Relaxed structures from a DFT study of Al at the coincidence interface of Mo(110) with Si-terminated 3C-SiC(111)

They can include metastable forms and reference structures, such as a clean host or a free molecule. Learned potentials proposed many of the starting structures, and made any amorphous part.

A periodic cell (AlC40Mo69Si40), relaxed in r2SCAN with the first 32 atoms held:
150
Lattice="-2.7286 7.7175 0 -10.9142 0 0 0.1092 -0.5503 23.1472" pbc="T T T"
Si -10.949 0.038 20.033
Si -5.492 0.038 20.033
Si -10.917 6.227 20.016
Si -5.46 6.227 20.016
Si -8.182 1.572 20.094
Si -2.725 1.572 20.094
Si -10.912 3.148 20.081
Si -5.455 3.148 20.081
Si -8.202 4.701 20.083
Si -2.745 4.701 20.083
C -7.278 0.025 20.551
C -1.821 0.025 20.551
C -10.006 4.699 20.576
C -4.549 4.699 20.576
C -12.711 6.24 20.667
C -7.254 6.24 20.667
C -10.028 1.592 20.796
C -4.571 1.592 20.796
C -7.26 3.145 20.77
C -1.803 3.145 20.77
Mo -10.318 -0.107 22.623
Mo -4.861 -0.107 22.623
Mo -8.581 2.448 22.64
Mo -3.124 2.448 22.64
Mo -12.339 5.031 22.587
Mo -6.882 5.031 22.587
Mo -7.63 -0.115 22.688
Mo -2.173 -0.115 22.688
Mo -11.343 2.441 22.689
Mo -5.886 2.441 22.689
Mo -9.587 5.02 22.696
Mo -4.13 5.02 22.696
Mo -9.602 1.705 1.726
Mo -6.863 1.723 1.687
Mo -4.144 1.706 1.724
Mo -1.408 1.722 1.685
Mo -10.544 4.274 1.675
Mo -7.809 4.288 1.716
Mo -5.088 4.274 1.678
Mo -2.351 4.29 1.715
Mo -11.451 6.841 1.719
Mo -5.995 6.842 1.718
Mo -8.691 6.86 1.731
Mo -3.234 6.858 1.728
Mo -10.52 0.419 3.928
Mo -5.073 0.422 3.933
Mo -2.336 0.413 3.94
Mo -11.429 2.992 3.927
Mo -8.697 2.995 3.922
Mo -3.246 2.993 3.92
Mo -12.334 5.56 3.942
Mo -9.606 5.571 3.949
Mo -6.874 5.555 3.932
Mo -4.145 5.565 3.944
Mo -7.792 0.414 3.955
Mo -5.965 2.983 3.95
Mo -9.617 1.713 6.15
Mo -1.409 1.727 6.113
Mo -11.418 6.848 6.145
Mo -5.981 6.83 6.11
Mo -6.878 1.713 6.153
Mo -4.126 1.685 6.201
Mo -10.494 4.269 6.157
Mo -7.787 4.266 6.17
Mo -5.036 4.255 6.152
Mo -2.32 4.262 6.166
Mo -8.695 6.844 6.166
Mo -3.243 6.85 6.17
Al -2.377 0.43 8.236
Mo -10.55 0.378 8.397
Mo -5.117 0.391 8.45
Mo -7.875 0.464 8.362
Mo -11.414 2.93 8.434
Mo -8.704 3 8.422
Mo -5.938 2.98 8.426
Mo -3.248 2.998 8.449
Mo -12.256 5.471 8.401
Mo -6.763 5.515 8.411
Mo -9.541 5.609 8.419
Mo -4.071 5.587 8.391
Mo -7.143 -0.062 10.633
Mo -1.67 -0.1 10.627
Mo -9.956 1.645 10.615
Mo -4.561 1.684 10.624
Mo -7.363 3.222 10.633
Mo -1.905 3.267 10.646
Mo -10.207 4.632 10.614
Mo -4.747 4.644 10.618
Mo -12.961 6.297 10.635
Mo -7.523 6.258 10.656
Si -10.985 0.079 12.549
Si -8.247 1.604 12.521
Si -2.795 1.606 12.496
Si -11.005 3.146 12.527
Si -5.551 3.149 12.53
Si -8.291 4.698 12.535
Si -2.83 4.707 12.53
Si -11.003 6.241 12.516
Si -5.55 6.244 12.504
Si -5.526 0.076 12.562
C -1.892 0.071 13.134
C -10.069 1.613 13.137
C -4.611 1.615 13.141
C -7.352 3.152 13.149
C -1.895 3.153 13.142
C -10.091 4.689 13.148
C -4.632 4.695 13.143
C -7.345 0.065 13.159
C -12.807 6.246 13.158
C -7.348 6.239 13.159
Si -7.33 0.058 15.046
Si -1.873 0.06 15.03
Si -10.056 1.606 15.037
Si -4.597 1.608 15.036
Si -7.333 3.145 15.041
Si -1.877 3.146 15.032
Si -10.061 4.689 15.039
Si -4.604 4.691 15.036
Si -12.782 6.233 15.044
Si -7.324 6.23 15.043
C -9.138 0.066 15.64
C -3.678 0.066 15.633
C -6.412 1.602 15.646
C -0.957 1.602 15.639
C -9.143 3.148 15.648
C -3.685 3.15 15.646
C -11.869 4.682 15.638
C -6.41 4.681 15.64
C -9.134 6.229 15.643
C -3.679 6.233 15.637
Si -9.12 0.057 17.54
Si -3.662 0.057 17.537
Si -11.853 4.68 17.54
Si -6.395 4.68 17.542
Si -9.124 6.222 17.548
Si -3.668 6.224 17.545
Si -6.401 1.6 17.555
Si -0.945 1.6 17.551
Si -9.129 3.146 17.559
Si -3.671 3.147 17.558
C -10.922 0.058 18.141
C -5.463 0.057 18.141
C -10.942 6.224 18.113
C -5.485 6.225 18.113
C -8.219 1.61 18.174
C -2.762 1.611 18.172
C -10.944 3.129 18.168
C -5.485 3.13 18.17
C -8.192 4.679 18.162
C -2.735 4.681 18.161

A periodic cell (AlC40Mo69Si40), relaxed in r2SCAN with the first 32 atoms held:
150
Lattice="-2.7286 7.7175 0 -10.9142 0 0 0.1092 -0.5503 23.1472" pbc="T T T"
Si -10.949 0.038 20.033
Si -5.492 0.038 20.033
Si -10.917 6.227 20.016
Si -5.46 6.227 20.016
Si -8.182 1.572 20.094
Si -2.725 1.572 20.094
Si -10.912 3.148 20.081
Si -5.455 3.148 20.081
Si -8.202 4.701 20.083
Si -2.745 4.701 20.083
C -7.278 0.025 20.551
C -1.821 0.025 20.551
C -10.006 4.699 20.576
C -4.549 4.699 20.576
C -12.711 6.24 20.667
C -7.254 6.24 20.667
C -10.028 1.592 20.796
C -4.571 1.592 20.796
C -7.26 3.145 20.77
C -1.803 3.145 20.77
Mo -10.318 -0.107 22.623
Mo -4.861 -0.107 22.623
Mo -8.581 2.448 22.64
Mo -3.124 2.448 22.64
Mo -12.339 5.031 22.587
Mo -6.882 5.031 22.587
Mo -7.63 -0.115 22.688
Mo -2.173 -0.115 22.688
Mo -11.343 2.441 22.689
Mo -5.886 2.441 22.689
Mo -9.587 5.02 22.696
Mo -4.13 5.02 22.696
Mo -9.602 1.713 1.726
Mo -6.868 1.728 1.69
Mo -4.148 1.712 1.726
Mo -1.411 1.729 1.688
Mo -10.548 4.279 1.678
Mo -7.814 4.298 1.716
Mo -5.09 4.278 1.678
Mo -2.36 4.296 1.717
Mo -11.457 6.847 1.716
Mo -5.996 6.848 1.723
Mo -8.697 6.867 1.73
Mo -3.239 6.87 1.727
Mo -10.536 0.431 3.935
Mo -5.073 0.43 3.933
Mo -11.442 3.003 3.93
Mo -8.707 3.003 3.921
Mo -5.985 3.004 3.93
Mo -3.248 3.005 3.924
Mo -12.338 5.572 3.936
Mo -6.88 5.569 3.932
Mo -4.155 5.586 3.948
Mo -7.8 0.424 3.954
Mo -2.351 0.433 3.966
Mo -9.609 5.582 3.956
Mo -9.647 1.729 6.146
Mo -6.895 1.71 6.136
Mo -1.431 1.727 6.149
Mo -10.505 4.284 6.149
Mo -5.042 4.303 6.137
Mo -8.699 6.851 6.148
Mo -5.979 6.874 6.15
Mo -4.205 1.748 6.185
Mo -7.777 4.271 6.181
Mo -2.331 4.287 6.165
Mo -11.442 6.868 6.152
Mo -3.24 6.865 6.16
Mo -10.585 0.408 8.429
Mo -5.112 0.353 8.421
Mo -7.855 0.52 8.362
Mo -2.416 0.491 8.367
Al -5.927 2.944 8.422
Mo -11.386 2.998 8.409
Mo -8.718 3.006 8.416
Mo -3.235 3.011 8.426
Mo -12.264 5.516 8.393
Mo -6.82 5.494 8.397
Mo -9.56 5.623 8.407
Mo -4.106 5.622 8.414
Mo -7.13 -0.123 10.624
Mo -1.674 -0.082 10.637
Mo -9.962 1.638 10.627
Mo -4.487 1.633 10.573
Mo -7.36 3.218 10.63
Mo -1.876 3.176 10.627
Mo -10.201 4.614 10.602
Mo -4.727 4.589 10.608
Mo -12.938 6.268 10.649
Mo -7.444 6.289 10.637
Si -8.225 1.581 12.506
Si -2.779 1.579 12.511
Si -10.988 3.125 12.527
Si -5.534 3.122 12.52
Si -8.267 4.679 12.511
Si -2.815 4.677 12.516
Si -10.985 6.22 12.52
Si -5.524 6.22 12.514
Si -10.96 0.055 12.562
Si -5.501 0.059 12.55
C -10.045 1.594 13.138
C -4.595 1.594 13.14
C -7.332 3.131 13.142
C -1.878 3.129 13.14
C -10.069 4.669 13.14
C -4.615 4.668 13.14
C -7.325 0.045 13.15
C -1.868 0.046 13.153
C -12.787 6.216 13.159
C -7.33 6.221 13.152
Si -7.316 0.044 15.04
Si -1.861 0.044 15.041
Si -10.042 1.591 15.037
Si -4.588 1.593 15.038
Si -7.322 3.13 15.033
Si -1.864 3.13 15.034
Si -10.048 4.674 15.036
Si -4.592 4.674 15.034
Si -12.77 6.214 15.044
Si -7.313 6.214 15.039
C -9.126 0.051 15.636
C -3.67 0.051 15.635
C -6.403 1.589 15.644
C -0.944 1.588 15.643
C -9.131 3.134 15.646
C -3.674 3.135 15.646
C -11.856 4.666 15.637
C -6.4 4.667 15.636
C -9.123 6.216 15.64
C -3.667 6.215 15.64
Si -9.114 0.049 17.538
Si -3.657 0.049 17.537
Si -11.846 4.671 17.541
Si -6.389 4.672 17.54
Si -9.118 6.214 17.546
Si -3.661 6.213 17.546
Si -6.396 1.592 17.553
Si -0.938 1.592 17.553
Si -9.122 3.138 17.558
Si -3.665 3.138 17.558
C -10.916 0.05 18.141
C -5.459 0.051 18.141
C -10.936 6.217 18.113
C -5.479 6.217 18.112
C -8.214 1.603 18.173
C -2.757 1.603 18.172
C -10.937 3.122 18.169
C -5.48 3.123 18.169
C -8.186 4.672 18.161
C -2.729 4.672 18.161

A periodic cell (AlC40Mo69Si40), relaxed in r2SCAN with the first 32 atoms held:
150
Lattice="-2.7286 7.7175 0 -10.9142 0 0 0.1092 -0.5503 23.1472" pbc="T T T"
Si -10.949 0.038 20.033
Si -5.492 0.038 20.033
Si -10.917 6.227 20.016
Si -5.46 6.227 20.016
Si -8.182 1.572 20.094
Si -2.725 1.572 20.094
Si -10.912 3.148 20.081
Si -5.455 3.148 20.081
Si -8.202 4.701 20.083
Si -2.745 4.701 20.083
C -7.278 0.025 20.551
C -1.821 0.025 20.551
C -10.006 4.699 20.576
C -4.549 4.699 20.576
C -12.711 6.24 20.667
C -7.254 6.24 20.667
C -10.028 1.592 20.796
C -4.571 1.592 20.796
C -7.26 3.145 20.77
C -1.803 3.145 20.77
Mo -10.318 -0.107 22.623
Mo -4.861 -0.107 22.623
Mo -8.581 2.448 22.64
Mo -3.124 2.448 22.64
Mo -12.339 5.031 22.587
Mo -6.882 5.031 22.587
Mo -7.63 -0.115 22.688
Mo -2.173 -0.115 22.688
Mo -11.343 2.441 22.689
Mo -5.886 2.441 22.689
Mo -9.587 5.02 22.696
Mo -4.13 5.02 22.696
Mo -9.613 1.701 1.725
Mo -6.875 1.717 1.687
Mo -4.156 1.702 1.725
Mo -1.422 1.718 1.69
Mo -10.553 4.266 1.676
Mo -7.822 4.287 1.718
Mo -5.096 4.266 1.681
Mo -2.365 4.288 1.715
Mo -11.463 6.839 1.72
Mo -6.007 6.837 1.719
Mo -8.702 6.857 1.729
Mo -3.247 6.856 1.729
Mo -10.554 0.409 3.933
Mo -5.093 0.413 3.928
Mo -11.452 2.982 3.934
Mo -8.712 2.976 3.936
Mo -5.999 2.982 3.932
Mo -3.264 2.984 3.925
Mo -12.358 5.547 3.936
Mo -6.891 5.545 3.933
Mo -9.636 5.561 3.942
Mo -7.823 0.408 3.951
Mo -2.358 0.405 3.951
Mo -4.184 5.567 3.955
Mo -4.2 1.7 6.147
Mo -11.482 6.841 6.148
Mo -8.74 6.807 6.121
Mo -9.664 1.697 6.157
Mo -6.89 1.673 6.196
Mo -1.459 1.694 6.157
Mo -7.82 4.232 6.156
Mo -5.065 4.249 6.16
Mo -10.529 4.25 6.152
Mo -2.361 4.254 6.162
Mo -6.029 6.843 6.169
Mo -3.269 6.832 6.153
Al -5.231 0.298 8.401
Mo -10.658 0.392 8.431
Mo -7.996 0.424 8.387
Mo -2.484 0.41 8.379
Mo -11.412 2.969 8.42
Mo -8.744 2.972 8.422
Mo -5.949 2.951 8.438
Mo -3.291 2.954 8.427
Mo -12.308 5.442 8.398
Mo -6.851 5.41 8.381
Mo -9.556 5.627 8.402
Mo -4.122 5.601 8.413
Mo -7.118 -0.045 10.596
Mo -1.652 -0.041 10.637
Mo -9.949 1.635 10.628
Mo -4.496 1.639 10.642
Mo -1.877 3.216 10.627
Mo -7.348 3.263 10.634
Mo -10.196 4.632 10.601
Mo -4.719 4.623 10.613
Mo -12.899 6.293 10.631
Mo -7.368 6.342 10.588
Si -5.489 0.073 12.542
Si -8.213 1.606 12.509
Si -2.761 1.604 12.513
Si -5.52 3.149 12.524
Si -10.971 3.153 12.519
Si -8.248 4.725 12.509
Si -2.798 4.705 12.519
Si -5.513 6.244 12.518
Si -10.964 6.255 12.506
Si -10.943 0.075 12.558
C -1.851 0.068 13.15
C -10.033 1.617 13.135
C -4.58 1.616 13.131
C -7.322 3.162 13.134
C -1.861 3.154 13.138
C -10.051 4.703 13.133
C -4.599 4.693 13.143
C -7.307 0.074 13.155
C -12.769 6.243 13.156
C -7.314 6.251 13.166
Si -7.304 0.063 15.041
Si -1.849 0.061 15.04
Si -10.032 1.61 15.034
Si -4.576 1.611 15.032
Si -1.852 3.148 15.033
Si -7.311 3.15 15.03
Si -10.036 4.695 15.029
Si -4.581 4.693 15.036
Si -12.757 6.233 15.042
Si -7.303 6.236 15.047
C -9.115 0.069 15.636
C -3.658 0.071 15.636
C -6.391 1.608 15.641
C -0.934 1.605 15.642
C -9.121 3.152 15.642
C -3.663 3.151 15.643
C -11.845 4.683 15.635
C -6.39 4.684 15.638
C -9.114 6.234 15.643
C -3.656 6.233 15.64
Si -9.108 0.059 17.538
Si -3.65 0.061 17.538
Si -11.839 4.681 17.539
Si -6.383 4.682 17.54
Si -9.113 6.224 17.547
Si -3.655 6.224 17.546
Si -6.389 1.603 17.552
Si -0.932 1.602 17.553
Si -9.116 3.149 17.556
Si -3.659 3.148 17.557
C -10.911 0.059 18.142
C -5.454 0.06 18.141
C -10.932 6.226 18.113
C -5.474 6.227 18.112
C -8.208 1.612 18.172
C -2.751 1.613 18.173
C -10.932 3.131 18.168
C -5.474 3.132 18.169
C -8.181 4.681 18.161
C -2.724 4.681 18.16

A periodic cell (AlC40Mo69Si40), relaxed in r2SCAN with the first 32 atoms held:
150
Lattice="-2.7286 7.7175 0 -10.9142 0 0 0.1092 -0.5503 23.1472" pbc="T T T"
Si -10.949 0.038 20.033
Si -5.492 0.038 20.033
Si -10.917 6.227 20.016
Si -5.46 6.227 20.016
Si -8.182 1.572 20.094
Si -2.725 1.572 20.094
Si -10.912 3.148 20.081
Si -5.455 3.148 20.081
Si -8.202 4.701 20.083
Si -2.745 4.701 20.083
C -7.278 0.025 20.551
C -1.821 0.025 20.551
C -10.006 4.699 20.576
C -4.549 4.699 20.576
C -12.711 6.24 20.667
C -7.254 6.24 20.667
C -10.028 1.592 20.796
C -4.571 1.592 20.796
C -7.26 3.145 20.77
C -1.803 3.145 20.77
Mo -10.318 -0.107 22.623
Mo -4.861 -0.107 22.623
Mo -8.581 2.448 22.64
Mo -3.124 2.448 22.64
Mo -12.339 5.031 22.587
Mo -6.882 5.031 22.587
Mo -7.63 -0.115 22.688
Mo -2.173 -0.115 22.688
Mo -11.343 2.441 22.689
Mo -5.886 2.441 22.689
Mo -9.587 5.02 22.696
Mo -4.13 5.02 22.696
Mo -9.609 1.709 1.723
Mo -6.873 1.729 1.69
Mo -4.152 1.711 1.726
Mo -1.416 1.73 1.688
Mo -10.549 4.279 1.678
Mo -7.818 4.297 1.715
Mo -5.094 4.277 1.677
Mo -2.361 4.296 1.718
Mo -11.461 6.848 1.718
Mo -6.002 6.848 1.72
Mo -8.701 6.866 1.729
Mo -3.245 6.863 1.732
Mo -10.544 0.43 3.933
Mo -5.087 0.434 3.932
Mo -11.447 2.998 3.933
Mo -8.717 3.003 3.916
Mo -5.989 3 3.934
Mo -3.265 3.008 3.938
Mo -12.346 5.569 3.938
Mo -9.629 5.585 3.944
Mo -6.888 5.568 3.928
Mo -7.807 0.422 3.959
Mo -2.352 0.426 3.953
Mo -4.165 5.58 3.95
Mo -6.91 1.72 6.145
Mo -10.522 4.278 6.144
Mo -7.821 4.266 6.142
Mo -11.465 6.865 6.149
Mo -5.989 6.874 6.131
Mo -9.644 1.725 6.16
Mo -4.192 1.732 6.154
Mo -1.446 1.721 6.154
Mo -5.097 4.299 6.197
Mo -2.349 4.271 6.162
Mo -8.7 6.854 6.171
Mo -3.247 6.856 6.16
Al -6.816 5.5 8.342
Mo -10.61 0.411 8.433
Mo -5.151 0.409 8.403
Mo -2.486 0.435 8.386
Mo -7.905 0.459 8.383
Mo -11.41 2.971 8.413
Mo -8.704 3.017 8.414
Mo -5.949 2.95 8.439
Mo -3.259 2.989 8.422
Mo -12.279 5.474 8.392
Mo -9.569 5.631 8.4
Mo -4.079 5.617 8.42
Mo -7.118 -0.082 10.642
Mo -1.64 -0.084 10.639
Mo -9.954 1.621 10.621
Mo -4.481 1.635 10.625
Mo -7.328 3.151 10.609
Mo -1.873 3.185 10.638
Mo -10.196 4.615 10.596
Mo -4.681 4.591 10.596
Mo -12.884 6.282 10.634
Mo -7.501 6.316 10.676
Si -8.214 1.591 12.518
Si -2.759 1.583 12.517
Si -10.974 3.13 12.525
Si -5.519 3.13 12.524
Si -8.254 4.683 12.503
Si -2.804 4.687 12.517
Si -10.967 6.222 12.522
Si -5.511 6.222 12.495
Si -10.943 0.055 12.562
Si -5.488 0.062 12.563
C -1.853 0.048 13.15
C -10.034 1.597 13.139
C -4.579 1.598 13.139
C -7.32 3.138 13.146
C -1.863 3.135 13.139
C -10.054 4.672 13.14
C -4.602 4.675 13.142
C -7.311 6.219 13.142
C -7.311 0.05 13.155
C -12.771 6.22 13.162
Si -7.307 0.048 15.044
Si -1.85 0.046 15.038
Si -10.034 1.595 15.038
Si -4.577 1.597 15.038
Si -7.312 3.137 15.036
Si -1.855 3.134 15.033
Si -10.038 4.677 15.034
Si -4.583 4.68 15.033
Si -12.759 6.218 15.046
Si -7.302 6.219 15.03
C -9.117 0.055 15.638
C -3.661 0.054 15.632
C -6.393 1.593 15.645
C -0.937 1.591 15.642
C -9.122 3.137 15.647
C -3.665 3.139 15.645
C -11.846 4.669 15.638
C -6.391 4.673 15.636
C -9.112 6.219 15.637
C -3.657 6.219 15.641
Si -9.109 0.051 17.539
Si -3.652 0.05 17.536
Si -11.84 4.673 17.541
Si -6.384 4.675 17.539
Si -9.111 6.216 17.545
Si -3.656 6.216 17.547
Si -6.39 1.595 17.554
Si -0.934 1.594 17.553
Si -9.117 3.14 17.558
Si -3.66 3.141 17.557
C -10.912 0.052 18.142
C -5.454 0.052 18.141
C -10.931 6.219 18.112
C -5.475 6.22 18.112
C -8.209 1.605 18.173
C -2.753 1.605 18.171
C -10.933 3.124 18.17
C -5.476 3.125 18.169
C -8.182 4.674 18.161
C -2.725 4.674 18.162

A periodic cell (AlC40Mo69Si40), relaxed in r2SCAN with the first 32 atoms held:
150
Lattice="-2.7286 7.7175 0 -10.9142 0 0 0.1092 -0.5503 23.1472" pbc="T T T"
Si -10.949 0.038 20.033
Si -5.492 0.038 20.033
Si -10.917 6.227 20.016
Si -5.46 6.227 20.016
Si -8.182 1.572 20.094
Si -2.725 1.572 20.094
Si -10.912 3.148 20.081
Si -5.455 3.148 20.081
Si -8.202 4.701 20.083
Si -2.745 4.701 20.083
C -7.278 0.025 20.551
C -1.821 0.025 20.551
C -10.006 4.699 20.576
C -4.549 4.699 20.576
C -12.711 6.24 20.667
C -7.254 6.24 20.667
C -10.028 1.592 20.796
C -4.571 1.592 20.796
C -7.26 3.145 20.77
C -1.803 3.145 20.77
Mo -10.318 -0.107 22.623
Mo -4.861 -0.107 22.623
Mo -8.581 2.448 22.64
Mo -3.124 2.448 22.64
Mo -12.339 5.031 22.587
Mo -6.882 5.031 22.587
Mo -7.63 -0.115 22.688
Mo -2.173 -0.115 22.688
Mo -11.343 2.441 22.689
Mo -5.886 2.441 22.689
Mo -9.587 5.02 22.696
Mo -4.13 5.02 22.696
Mo -9.611 1.712 1.724
Mo -6.871 1.729 1.688
Mo -4.155 1.714 1.726
Mo -1.419 1.728 1.686
Mo -10.559 4.279 1.678
Mo -7.82 4.298 1.716
Mo -5.097 4.279 1.677
Mo -2.365 4.297 1.72
Mo -11.463 6.851 1.716
Mo -8.702 6.864 1.726
Mo -6.007 6.852 1.723
Mo -3.244 6.865 1.732
Mo -10.556 0.437 3.942
Mo -5.094 0.43 3.931
Mo -11.452 3.003 3.934
Mo -8.717 3.005 3.917
Mo -5.998 3.005 3.935
Mo -3.261 3.006 3.917
Mo -12.352 5.575 3.937
Mo -6.886 5.568 3.946
Mo -4.178 5.589 3.948
Mo -7.816 0.425 3.954
Mo -2.357 0.428 3.951
Mo -9.63 5.587 3.95
Mo -4.197 1.711 6.138
Mo -10.512 4.28 6.141
Mo -2.357 4.302 6.143
Mo -9.654 1.724 6.155
Mo -6.921 1.718 6.151
Mo -1.479 1.742 6.179
Mo -7.823 4.28 6.158
Mo -5.045 4.264 6.179
Mo -11.468 6.875 6.152
Mo -8.723 6.856 6.157
Mo -6.015 6.869 6.155
Mo -3.269 6.871 6.151
Mo -10.619 0.422 8.423
Mo -5.157 0.432 8.425
Mo -7.934 0.455 8.389
Mo -2.458 0.487 8.402
Mo -11.419 2.998 8.416
Mo -8.745 2.998 8.415
Mo -5.997 2.982 8.408
Al -3.317 3.078 8.416
Mo -12.329 5.453 8.371
Mo -6.86 5.474 8.38
Mo -9.585 5.637 8.412
Mo -4.146 5.698 8.412
Mo -7.103 -0.077 10.646
Mo -9.933 1.602 10.621
Mo -4.502 1.627 10.618
Mo -1.831 3.089 10.628
Mo -7.338 3.171 10.623
Mo -10.177 4.596 10.61
Mo -4.716 4.602 10.564
Mo -12.895 6.295 10.616
Mo -7.426 6.293 10.619
Mo -1.668 -0.086 10.656
Si -8.206 1.578 12.518
Si -2.757 1.568 12.524
Si -10.967 3.112 12.523
Si -5.507 3.123 12.518
Si -8.249 4.679 12.507
Si -2.789 4.665 12.488
Si -10.962 6.213 12.512
Si -5.501 6.199 12.515
Si -10.932 0.038 12.557
Si -5.477 0.046 12.562
C -10.027 1.581 13.14
C -4.572 1.587 13.142
C -7.311 3.129 13.138
C -1.859 3.12 13.14
C -10.05 4.661 13.136
C -4.586 4.658 13.142
C -7.301 0.039 13.152
C -1.845 0.029 13.151
C -12.762 6.202 13.153
C -7.306 6.209 13.157
Si -7.302 0.039 15.041
Si -1.843 0.037 15.04
Si -10.028 1.586 15.038
Si -4.572 1.588 15.039
Si -7.305 3.128 15.032
Si -1.847 3.126 15.033
Si -10.033 4.67 15.032
Si -4.572 4.668 15.034
Si -12.754 6.207 15.04
Si -7.295 6.209 15.043
C -9.112 0.045 15.635
C -3.654 0.047 15.636
C -6.389 1.585 15.643
C -0.93 1.583 15.643
C -9.116 3.13 15.644
C -3.658 3.129 15.647
C -11.841 4.661 15.637
C -6.383 4.662 15.638
C -9.109 6.211 15.639
C -3.651 6.21 15.641
Si -9.106 0.046 17.538
Si -3.648 0.046 17.538
Si -11.837 4.669 17.54
Si -6.379 4.669 17.54
Si -9.109 6.211 17.546
Si -3.652 6.211 17.546
Si -6.387 1.59 17.553
Si -0.93 1.589 17.553
Si -9.113 3.136 17.557
Si -3.656 3.135 17.558
C -10.909 0.048 18.142
C -5.452 0.048 18.141
C -10.929 6.215 18.112
C -5.471 6.215 18.113
C -8.207 1.601 18.172
C -2.749 1.601 18.173
C -10.929 3.12 18.169
C -5.472 3.12 18.169
C -8.178 4.67 18.161
C -2.721 4.67 18.162

A periodic cell (AlC40Mo69Si40), relaxed in r2SCAN with the first 32 atoms held:
150
Lattice="-2.7286 7.7175 0 -10.9142 0 0 0.1092 -0.5503 23.1472" pbc="T T T"
Si -10.949 0.038 20.033
Si -5.492 0.038 20.033
Si -10.917 6.227 20.016
Si -5.46 6.227 20.016
Si -8.182 1.572 20.094
Si -2.725 1.572 20.094
Si -10.912 3.148 20.081
Si -5.455 3.148 20.081
Si -8.202 4.701 20.083
Si -2.745 4.701 20.083
C -7.278 0.025 20.551
C -1.821 0.025 20.551
C -10.006 4.699 20.576
C -4.549 4.699 20.576
C -12.711 6.24 20.667
C -7.254 6.24 20.667
C -10.028 1.592 20.796
C -4.571 1.592 20.796
C -7.26 3.145 20.77
C -1.803 3.145 20.77
Mo -10.318 -0.107 22.623
Mo -4.861 -0.107 22.623
Mo -8.581 2.448 22.64
Mo -3.124 2.448 22.64
Mo -12.339 5.031 22.587
Mo -6.882 5.031 22.587
Mo -7.63 -0.115 22.688
Mo -2.173 -0.115 22.688
Mo -11.343 2.441 22.689
Mo -5.886 2.441 22.689
Mo -9.587 5.02 22.696
Mo -4.13 5.02 22.696
Mo -9.607 1.717 1.725
Mo -6.867 1.73 1.687
Mo -4.149 1.717 1.728
Mo -1.412 1.73 1.689
Mo -10.548 4.281 1.676
Mo -7.811 4.301 1.72
Mo -5.09 4.282 1.678
Mo -2.357 4.3 1.715
Mo -11.457 6.85 1.721
Mo -8.695 6.87 1.729
Mo -5.998 6.853 1.719
Mo -3.24 6.868 1.728
Mo -10.533 0.439 3.926
Mo -5.069 0.432 3.944
Mo -11.448 3.014 3.946
Mo -8.71 3.009 3.922
Mo -5.985 3.006 3.936
Mo -3.248 3.011 3.919
Mo -12.335 5.575 3.935
Mo -6.884 5.579 3.933
Mo -4.161 5.591 3.945
Mo -7.798 0.435 3.951
Mo -2.349 0.434 3.952
Mo -9.616 5.59 3.951
Mo -6.898 1.722 6.144
Mo -1.437 1.744 6.145
Mo -5.051 4.282 6.141
Mo -11.438 6.873 6.148
Mo -3.238 6.882 6.132
Mo -9.638 1.731 6.158
Mo -4.184 1.735 6.157
Mo -10.501 4.29 6.152
Mo -7.801 4.288 6.168
Mo -2.368 4.306 6.198
Mo -8.704 6.865 6.156
Mo -5.966 6.863 6.18
Mo -10.625 0.382 8.426
Mo -5.147 0.414 8.434
Mo -7.891 0.491 8.379
Mo -2.442 0.535 8.374
Mo -11.394 2.992 8.416
Mo -8.729 3.001 8.417
Mo -5.939 2.99 8.406
Mo -3.272 3.021 8.418
Mo -12.217 5.507 8.41
Mo -6.813 5.49 8.394
Mo -9.532 5.626 8.417
Al -4.045 5.705 8.407
Mo -7.121 -0.08 10.633
Mo -1.698 -0.063 10.602
Mo -9.948 1.621 10.624
Mo -4.493 1.607 10.623
Mo -7.342 3.186 10.618
Mo -1.869 3.17 10.625
Mo -10.184 4.611 10.616
Mo -4.748 4.569 10.64
Mo -12.872 6.292 10.613
Mo -7.454 6.271 10.634
Si -10.961 0.044 12.55
Si -8.226 1.578 12.517
Si -2.76 1.567 12.514
Si -10.983 3.122 12.523
Si -5.527 3.117 12.524
Si -8.264 4.675 12.516
Si -2.807 4.679 12.498
Si -10.983 6.219 12.516
Si -5.519 6.215 12.508
Si -5.496 0.046 12.558
C -10.048 1.587 13.134
C -4.584 1.586 13.137
C -7.328 3.126 13.142
C -1.871 3.126 13.136
C -10.065 4.668 13.139
C -4.605 4.667 13.128
C -7.32 0.042 13.152
C -1.861 0.034 13.162
C -12.786 6.214 13.159
C -7.322 6.212 13.157
Si -7.314 0.04 15.041
Si -1.857 0.037 15.045
Si -10.042 1.587 15.034
Si -4.582 1.587 15.036
Si -7.317 3.126 15.035
Si -1.86 3.127 15.031
Si -10.045 4.671 15.033
Si -4.586 4.669 15.026
Si -12.768 6.21 15.043
Si -7.308 6.21 15.043
C -9.123 0.047 15.636
C -3.667 0.047 15.639
C -6.398 1.585 15.643
C -0.942 1.585 15.643
C -9.128 3.13 15.643
C -3.671 3.131 15.642
C -11.852 4.663 15.637
C -6.394 4.663 15.635
C -9.12 6.212 15.64
C -3.664 6.209 15.641
Si -9.112 0.047 17.538
Si -3.655 0.047 17.539
Si -11.843 4.669 17.54
Si -6.385 4.67 17.539
Si -9.116 6.212 17.546
Si -3.659 6.21 17.546
Si -6.393 1.59 17.553
Si -0.936 1.59 17.552
Si -9.12 3.136 17.557
Si -3.663 3.136 17.556
C -10.915 0.048 18.141
C -5.458 0.048 18.142
C -10.935 6.215 18.112
C -5.478 6.215 18.113
C -8.212 1.601 18.172
C -2.755 1.602 18.172
C -10.935 3.12 18.169
C -5.478 3.121 18.169
C -8.184 4.671 18.16
C -2.727 4.67 18.161
